Relaxed structures: amorphous Zn65Si15Al13Ga7 oxide

A learned potential made each cell by melting and quenching, and DFT then relaxed it at 0 K.

A cell of the glass, with its volume free (Al5Ga3O55Si7Zn29), relaxed in r2SCAN+rVV10:
99
Lattice="10.6089 0 0 0 10.6089 0 0 0 10.6089" pbc="T T T"
O 1.533 5.74 0
Si 0.118 6.57 0.145
O 6.669 3.622 0.239
O 4.61 1.032 0.298
Si 4.334 10.023 0.291
Zn 8.577 4.159 0.367
Zn 6.496 1.67 0.517
Zn 0.349 1.919 0.521
Si 3.104 5.748 0.486
Zn 6.791 7.876 0.515
Zn 3.193 2.364 0.644
O 3.671 4.254 0.82
O 0.351 7.983 0.899
O 9.602 5.721 0.956
O 9.424 2.708 1.174
Zn 5.572 4.743 1.274
O 7.571 9.408 1.275
Zn 9.509 9.36 1.305
O 1.843 1.446 1.71
O 3.204 6.682 1.812
O 4.475 9.442 1.798
O 6.121 6.545 1.897
Zn 1.721 7.726 2.293
Zn 8.725 1.506 2.448
O 6.747 1.365 2.454
Zn 6.206 10.121 2.526
O 9.898 0.024 2.737
Zn 4.696 7.647 2.815
Zn 9.644 6.099 2.854
Ga 1.031 0.437 2.98
O 5.527 4.159 3.256
O 9.192 7.921 3.25
O 1.682 9.282 3.41
O 8.494 4.649 3.541
Zn 6.842 5.736 3.511
O 0.804 6.466 3.671
Zn 6.134 2.459 3.919
O 2.519 4.075 3.918
O 5.746 8.959 4.046
Zn 7.63 8.448 4.071
Al 4.129 4.705 4.201
Zn 0.106 8.326 4.345
O 8.915 2.109 4.372
O 4.067 6.455 4.437
O 1.47 0.97 4.707
Si 9.097 3.709 4.731
Al 1.317 5.118 4.67
Zn 2.972 10.08 4.674
O 4.166 0.874 5.141
Zn 2.751 2.467 5.094
O 0.017 4.039 5.056
O 6.821 6.791 5.107
O 6.626 1.415 5.512
O 4.424 3.75 5.632
O 8.396 9.628 5.582
Ga 8.392 0.869 5.713
Zn 5.74 8.298 5.932
O 2.614 8.653 5.961
O 8.272 3.922 6.12
Ga 3.355 6.889 6.086
O 1.915 5.767 6.219
Si 5.295 0.849 6.33
Zn 7.191 5.493 6.434
O 0.011 8.361 6.363
Zn 0.674 1.042 6.466
Al 8.9 8.55 6.945
O 2.055 2.292 6.962
O 5.624 9.993 6.951
O 9.481 1.449 7.148
Si 1.426 8.751 7.104
O 8.417 6.868 7.221
Al 4.601 3.554 7.329
O 4.686 7.273 7.326
O 5.015 1.869 7.55
Zn 9.582 3.448 7.556
O 1.265 10.233 7.691
O 6.009 4.526 7.782
Zn 1.13 5.902 8.059
O 1.91 7.694 8.227
O 0.651 4.052 8.305
O 8.393 9.42 8.349
Si 1.983 3.103 8.357
O 3.319 4.017 8.427
Zn 6.591 10.117 8.706
Zn 5.518 6.086 8.82
Al 8.535 6.203 8.835
Zn 6.965 3.185 8.89
O 8.575 4.417 8.932
Zn 9.096 0.492 9.025
Zn 3.714 8.147 9.002
O 10.178 6.707 9.231
O 7.308 1.305 9.342
Zn 1.453 10.582 9.619
O 1.843 2.107 9.667
O 7.119 6.663 9.715
O 5.402 9.186 9.926
O 4.026 6.444 9.958
O 2.942 9.597 10.178
O 10.337 0.146 10.405

A cell of the glass, with its volume free (Al7Ga3O56Si6Zn29), relaxed in r2SCAN+rVV10:
101
Lattice="10.6411 0 0 0 10.6411 0 0 0 10.6411" pbc="T T T"
O 7.886 5.857 0.076
Ga 3.859 6.022 0.066
O 7.288 3.134 0.595
Zn 1.782 10.132 0.649
Zn 6.286 0.067 0.734
O 10.035 3.024 0.734
O 8.332 8.445 0.653
O 10.583 6.805 0.751
O 8.17 0.377 1.016
O 4.838 1.52 1.041
Zn 6.642 7.445 0.989
Zn 8.748 4.509 1.168
Ga 0.706 1.995 1.515
Zn 5.468 3.356 1.457
O 4.323 5.147 1.654
Zn 8.461 2.04 1.79
O 0.076 0.327 2.085
O 2.64 9.708 2.239
O 5.771 9.739 2.334
Zn 8.964 9.732 2.33
Zn 4.16 0.191 2.428
Si 10.609 6.674 2.375
Zn 2.601 4.779 2.583
O 9.703 5.34 2.71
O 6.013 7.039 2.741
O 1.78 2.952 2.765
O 1.521 6.418 2.761
O 9.951 8.02 3.034
O 6.037 3.995 3.179
O 8.723 2.731 3.544
Al 5.322 5.576 3.484
Zn 1.147 9.992 3.456
Al 5.732 8.544 3.602
Zn 2.793 7.428 3.901
O 3.686 1.539 3.954
O 3.607 5.574 4.108
Si 2.167 2.205 4.193
O 8.764 10.308 4.185
Zn 6.935 2.944 4.45
Zn 9.58 4.441 4.424
Zn 9.752 1.363 4.505
O 4.224 8.59 4.483
O 1.082 1.062 4.554
O 6.159 0.992 4.704
Zn 8.895 8.101 4.678
O 1.43 8.595 4.744
O 6.97 8.712 4.885
O 5.887 5.929 5.202
Si 4.705 1.467 5.301
O 2.295 3.268 5.38
O 8.922 6.154 5.436
Al 7.391 10.499 5.384
Zn 3.825 4.605 5.739
O 4.99 2.975 5.844
O 10.125 3.232 5.851
Al 7.324 5.552 6.06
O 7.531 3.819 6.155
Zn 3.697 9.407 6.178
O 8.5 1.12 6.253
Si 0.928 8.432 6.264
O 4.023 0.59 6.42
O 9.963 8.805 6.385
Zn 6.078 7.914 6.548
Zn 1.092 2.709 6.785
O 1.151 6.93 6.826
Al 8.748 2.785 6.855
O 6.628 9.983 6.993
Zn 9.548 6.771 7.201
O 1.845 9.445 7.152
Zn 9.704 10.564 7.287
O 4.367 8.05 7.432
O 7.309 6.62 7.482
O 3.431 4.968 7.612
Zn 2.895 6.821 7.733
Zn 5.214 2.844 7.761
O 0.486 1.141 7.926
O 1.14 3.814 8.401
Si 6.883 10.563 8.489
O 3.478 2.539 8.587
O 8.858 2.969 8.608
O 6.52 1.524 8.668
Si 2.718 3.983 8.729
Ga 1.634 10.533 8.655
O 8.478 10.375 8.752
O 6.136 4.089 8.906
O 9.873 7.178 8.963
Zn 6.589 5.909 9.129
Zn 4.391 8.715 9.322
Zn 0.009 2.63 9.481
Al 7.314 2.939 9.481
O 6.03 9.799 9.643
O 3.176 10.277 9.626
O 2.798 7.297 9.755
Zn 0.949 7.571 9.762
O 0.514 9.561 9.915
Zn 3.595 1.507 10.221
O 2.898 4.545 10.22
O 5.354 7.025 10.208
Zn 9.308 10.008 10.408
Al 9.09 7.084 10.49
O 1.613 1.545 10.63

A cell of the glass, with its volume free (Al5Ga3O54Si7Zn28), relaxed in r2SCAN+rVV10:
97
Lattice="10.5387 0 0 0 10.5387 0 0 0 10.5387" pbc="T T T"
O 2.909 1.842 0.143
Zn 5.632 8.898 0.06
Si 1.47 1.052 0.165
O 0.973 4.362 0.153
O 7.476 8.202 0.26
O 1.528 9.977 0.305
O 9.012 5.959 0.447
Zn 9.273 1.88 0.559
O 5.539 2.28 0.865
Zn 6.683 3.887 1.1
O 0.53 1.641 1.414
Ga 1.175 8.273 1.423
O 8.311 0.186 1.544
O 4.169 5.676 1.455
O 8.394 3.223 1.639
Zn 2.11 5.125 1.555
O 5.143 9.996 1.573
Al 3.863 2.156 1.716
Zn 9.616 4.757 1.823
Zn 8.075 7.23 1.797
Zn 6.43 0.861 2.124
O 2.626 3.391 2.25
O 2.836 8.548 2.282
O 10.102 8.8 2.26
O 3.038 0.653 2.519
O 1.166 6.531 2.512
O 6.084 7.152 2.521
Si 3.858 9.794 2.553
Al 1.201 2.548 2.797
Si 5.15 5.874 2.79
Si 9.07 9.935 2.771
O 6.086 4.551 3.013
O 8.784 6.095 3.23
O 4.751 2.283 3.285
O 10.428 3.618 3.44
Zn 8.715 2.591 3.514
Zn 2.646 7.242 3.725
O 9.709 0.535 3.797
O 7.059 1.602 3.819
O 7.903 9.272 3.754
O 4.082 6.024 3.998
O 4.517 9.391 3.991
Zn 10.512 6.432 4.123
Zn 6.197 8.354 4.105
Al 6.01 3.106 4.21
O 1.618 1.979 4.431
Zn 3.49 1.624 4.515
Ga 7.862 5.525 4.747
Zn 7.888 0.255 5.018
O 7.584 3.713 5.027
Zn 0.628 0.364 5.109
O 6.518 6.655 5.29
O 1.516 6.974 5.284
Zn 0.369 3.198 5.382
O 1.963 9.546 5.452
O 4.935 3.556 5.652
O 9.419 5.777 5.749
Zn 4.585 5.418 5.779
Zn 3.916 9.691 5.836
O 4.138 1.018 6.235
Si 1.237 8.284 6.211
O 10.167 8.553 6.274
O 5.756 9.178 6.318
O 10.535 1.483 6.559
O 7.829 0.921 6.739
Ga 6.1 7.49 6.949
Zn 7.535 2.909 7.034
O 0.504 4.178 7.01
Al 4.417 2.55 7.061
Si 9.727 5.11 7.225
O 4.487 6.66 7.176
Zn 6.168 0.174 7.459
Zn 1.262 2.33 7.723
Al 9.28 7.985 7.695
O 1.913 8.236 7.704
O 8.459 4.353 7.844
O 2.986 3.016 7.898
O 7.621 7.438 7.95
Zn 9.414 0.795 8.028
O 5.879 2.366 7.988
O 10.096 6.434 8.157
Zn 3.122 6.994 8.565
O 9.594 9.359 8.769
Zn 0.94 9.039 9.241
O 0.666 1.382 9.327
O 6.152 10.253 9.312
O 3.516 5.244 9.532
O 8.311 1.356 9.572
Zn 6.285 1.635 9.734
Zn 2.503 3.607 9.695
Zn 7.638 6.489 9.706
O 4.583 7.463 9.948
Zn 0.157 5.945 9.997
Zn 8.099 9.894 10.072
O 1.326 7.436 10.329
O 6.176 5.294 10.377
Si 4.673 5.92 10.421

A cell of the glass, with its volume free (Al6Ga4O56Si6Zn29), relaxed in r2SCAN+rVV10:
101
Lattice="10.8519 0 0 0 10.8519 0 0 0 10.8519" pbc="T T T"
O 7.624 0.084 0.221
O 1.516 5.726 0.184
Zn 5.144 6.778 0.243
Zn 7.343 8.978 0.185
Zn 2.071 7.652 0.284
O 10.04 10.308 0.398
O 2.208 0.412 0.54
Zn 3.563 1.857 0.505
Ga 8.282 3.648 0.465
O 6.581 3.086 0.672
O 3.868 8.227 0.725
O 9.398 2.295 1.202
Zn 10.213 8.522 1.245
O 4.163 5.409 1.385
Ga 8.956 0.575 1.479
O 9.179 4.955 1.495
O 6.494 6.462 1.605
O 8.25 8.526 1.792
O 1.389 9.115 1.836
Zn 2.411 4.832 1.904
Si 2.184 10.569 2.01
Zn 8.314 6.534 2.14
O 3.528 2.67 2.23
Zn 5.519 2.77 2.274
O 3.777 10.427 2.412
Al 5.413 5.581 2.627
Zn 4.391 8.49 2.553
Zn 10.001 3.53 2.655
O 1.035 3.646 2.693
O 10.39 7.197 2.784
O 1.487 0.708 3.071
O 8.684 0.046 3.194
O 6.109 1.232 3.187
Al 2.113 2.337 3.251
Al 7.829 9.373 3.267
O 6.014 4.221 3.525
Zn 1.148 8.079 3.514
O 6.041 9.323 3.479
Al 5.011 10.843 3.627
O 2.521 5.681 3.772
O 8.652 3.198 4.038
O 5.028 6.687 4.034
O 3.014 8.225 3.998
Zn 7.727 1.469 4.217
O 7.909 6.115 4.259
Al 7.425 4.421 4.533
Si 3.445 6.764 4.527
Ga 9.672 6.866 4.532
O 8.431 8.558 4.719
Zn 1.312 4.491 4.761
O 2.28 2.828 4.925
Zn 6.554 7.717 5.032
O 4.229 0.112 5.146
O 10.473 5.25 5.168
O 0.214 7.96 5.254
Zn 9.552 3.728 5.856
O 7.354 0.759 5.987
Zn 3.238 1.554 5.978
O 3.31 6.542 6.104
Zn 8.324 9.949 6.199
O 7.566 4.064 6.269
Zn 5.504 10.697 6.548
O 6.512 8.982 6.591
O 10.312 10.156 6.591
Si 0.258 8.711 6.673
O 10.207 2.433 6.998
O 1.803 8.955 7.055
Ga 0.279 0.89 7.305
O 4.839 1.661 7.332
Zn 6.936 2.202 7.267
O 2.055 0.976 7.437
O 5.533 6.282 7.528
Si 3.925 6.205 7.559
O 10.397 7.771 7.785
Zn 7.184 5.08 7.972
O 3.355 4.796 8.091
Zn 6.44 7.953 8.185
Si 2.646 8.795 8.424
Zn 4.59 3.329 8.493
O 8.083 6.726 8.459
O 3.906 9.799 8.484
O 3.266 7.287 8.596
Zn 3.525 0.939 8.722
O 6.45 3.492 8.737
O 7.976 1.265 8.838
Zn 9.455 2.606 8.768
Si 9.272 7.699 8.963
O 10.483 0.701 9.069
O 8.577 9.186 9.11
O 1.644 8.942 9.7
Al 8.915 10.832 9.693
O 3.123 2.831 9.769
O 9.286 4.152 9.807
Zn 2.444 4.579 9.829
O 5.968 8.218 10.017
Zn 6.506 1.666 10.158
Zn 0.856 10.67 10.243
O 4.813 0.726 10.33
O 9.917 7.316 10.418
Zn 4.606 9.675 10.409
Zn 10.406 5.45 10.834

A cell of the glass, with its volume free (Al6Ga2O55Si7Zn29), relaxed in r2SCAN+rVV10:
99
Lattice="10.6299 0 0 0 10.6299 0 0 0 10.6299" pbc="T T T"
O 6.884 1.1 0.027
Al 2.933 7.965 0.545
Zn 4.616 4.183 0.721
O 2.195 6.415 0.737
Zn 5.928 7.386 0.831
O 0.592 2.629 0.897
Al 0.255 9.226 0.9
Si 1.295 1.211 1.179
O 4.722 0.198 1.263
Si 6.068 1.131 1.433
O 1.957 9.141 1.432
O 10.565 0.249 1.459
Zn 7.337 4.549 1.54
O 10.039 7.889 1.487
O 4.339 8.321 1.499
O 2.978 4 1.591
O 5.707 5.546 1.567
O 5.478 2.612 1.764
Zn 10.119 4.033 1.803
O 7.44 8.033 1.926
O 8.371 3.076 2.145
Zn 8.977 1.187 2.238
Al 2.255 5.443 2.221
Al 3.412 9.954 2.186
O 8.772 5.704 2.273
O 2.405 1 2.364
Si 8.841 7.324 2.378
O 7.055 0.471 2.567
Zn 3.648 2.532 2.588
O 0.781 4.872 3.04
Zn 6.557 9.199 3.218
Zn 5.144 5.913 3.423
O 3.152 6.111 3.561
O 10.038 2.036 3.704
O 3.612 9.807 3.881
O 9.273 7.57 3.975
O 5.46 7.754 4.033
Zn 8.281 3.176 4.116
Zn 10.192 5.86 4.242
Zn 3.466 7.923 4.307
O 3.387 2.8 4.463
Zn 1.974 4.122 4.62
Zn 3.125 0.816 4.754
O 5.762 4.943 4.936
O 7.325 9.633 5.024
O 1.128 0.428 5.107
Si 10.607 1.591 5.141
Zn 6.775 0.729 5.34
O 8.839 4.743 5.283
O 6.956 2.581 5.426
Zn 5.005 3.18 5.595
Zn 8.832 8.552 5.596
O 0.977 5.469 5.718
O 0.817 2.86 5.827
Zn 5.992 8.283 5.752
O 4.844 0.842 5.893
Ga 7.196 5.451 5.944
O 2.366 8.042 5.919
O 9.302 1.336 6.05
Zn 1.264 9.527 6.253
O 7.493 7.212 6.527
Zn 10.32 4.311 6.618
Ga 1.944 6.553 6.839
O 10.048 9.188 6.986
Zn 2 1.984 7.232
Zn 7.822 2.81 7.229
O 3.607 3.17 7.17
O 4.971 8.839 7.213
Al 4.412 10.495 7.262
O 2.652 0.074 7.468
O 6.753 4.532 7.516
Zn 9.516 0.371 7.712
O 3.521 5.825 7.672
O 7.725 1.111 8.17
O 9.367 3.925 8.219
Si 3.444 4.291 8.316
O 0.949 6.724 8.334
O 0.425 1.444 8.37
Zn 7.288 7.774 8.433
Zn 4.284 7.56 8.451
Zn 10.149 7.96 8.576
O 5.197 0.437 8.786
O 2.015 4.056 9.038
O 8.817 6.566 8.965
Zn 1.407 10.413 8.985
Al 6.211 5.075 9.071
Si 6.803 0.301 9.23
O 7.305 9.419 9.334
O 4.691 4.228 9.409
Si 8.99 5.02 9.416
O 5.853 6.775 9.442
Zn 0.433 2.909 9.602
O 3.229 8.687 9.609
O 0.143 9.276 9.797
Zn 1.241 5.692 9.89
O 7.56 4.568 10.107
Zn 3.893 10.514 10.116
O 2.18 0.813 10.477
O 10.213 4.781 10.465

A cell of the glass, with its volume free (Al5Ga3O54Si7Zn28), relaxed in r2SCAN+rVV10:
97
Lattice="10.8388 0 0 0 10.8388 0 0 0 10.8388" pbc="T T T"
O 8.983 6.613 0.05
O 1.663 1.135 0.178
Si 7.4 6.387 0.307
O 6.611 7.757 0.276
O 8.185 3.355 0.378
Si 10.226 7.592 0.399
Ga 3.328 10.708 0.446
Zn 8.778 1.415 0.546
O 3.441 6.775 0.561
O 7.054 0.527 0.703
O 1.965 9.527 0.818
O 2.124 4.396 1.02
O 0.57 6.626 0.988
O 4.662 9.45 1.008
Zn 2.402 2.579 1.147
Zn 6.675 9.53 1.149
Zn 0.398 10.526 1.139
O 9.889 8.83 1.417
O 3.962 1.392 1.522
Zn 5.826 1.944 1.463
Zn 2.14 7.863 1.606
O 10.269 1.482 1.732
O 7.234 5.693 1.792
Zn 0.457 4.914 2.084
Ga 8 4.025 2.151
Zn 3.39 5.556 2.173
Zn 4.542 8.716 2.81
O 6.591 3.086 2.948
O 9.614 4.411 2.896
O 6.619 8.765 2.989
Si 0.209 1.401 3.166
O 1.696 2.197 3.176
O 4.486 6.782 3.19
Zn 6.452 6.801 3.18
O 0.622 10.644 3.171
Zn 10.431 8.812 3.284
Zn 3.421 1.007 3.355
O 1.812 5.313 3.483
O 1.444 8.053 3.506
O 3.688 9.993 3.942
O 10.07 1.778 4.377
Al 5.609 3.082 4.5
Zn 2.4 3.685 4.496
Zn 7.486 9.363 4.512
O 4.807 1.557 4.56
O 4.303 4.267 4.567
Zn 9.232 5.222 4.636
Al 1.32 6.616 4.55
Zn 1.907 9.694 4.552
O 7.444 6.112 4.712
O 9.367 9.306 4.798
O 10.478 6.613 4.952
Zn 4.207 6.175 5.086
Zn 4.823 10.61 5.439
Zn 10.066 0.108 5.554
O 1.175 3.659 5.923
O 2.472 6.694 5.878
O 5.437 7.396 5.89
O 6.682 10.314 5.927
O 1.068 10.688 5.877
Zn 10.329 2.808 6.027
O 6.675 3.004 6.001
Si 6.842 6.69 6.147
Zn 9.736 7.88 6.187
O 8.996 4.238 6.351
Zn 7.189 1.204 6.519
O 7.907 7.741 6.795
O 9.219 1.341 6.861
Si 7.535 4.021 7.007
O 3.742 10.523 6.978
O 6.69 5.387 7.124
Zn 2.129 0.679 7.18
O 0.473 8.11 7.372
Ga 2.113 7.16 7.63
Zn 1.618 3.958 7.715
Zn 7.024 9.268 7.711
O 9.392 9.708 8.163
O 1.51 2.163 8.294
O 7.211 0.484 8.437
Al 8.958 0.565 8.416
Al 4.047 9.638 8.431
O 7.624 3.375 8.513
O 1.833 5.579 8.586
Si 0.037 9.148 8.558
O 3.053 8.219 8.747
O 1.022 10.408 8.779
O 5.586 8.921 8.855
Al 0.807 1.166 9.521
O 4.037 0.166 9.607
Zn 5.863 0.78 9.767
O 9.877 1.204 9.752
O 10.779 8.237 9.88
Si 7.058 3.687 10.026
O 6.792 5.29 10.106
O 5.798 2.742 10.379
Zn 2.14 5.755 10.417
Zn 4.715 7.936 10.41
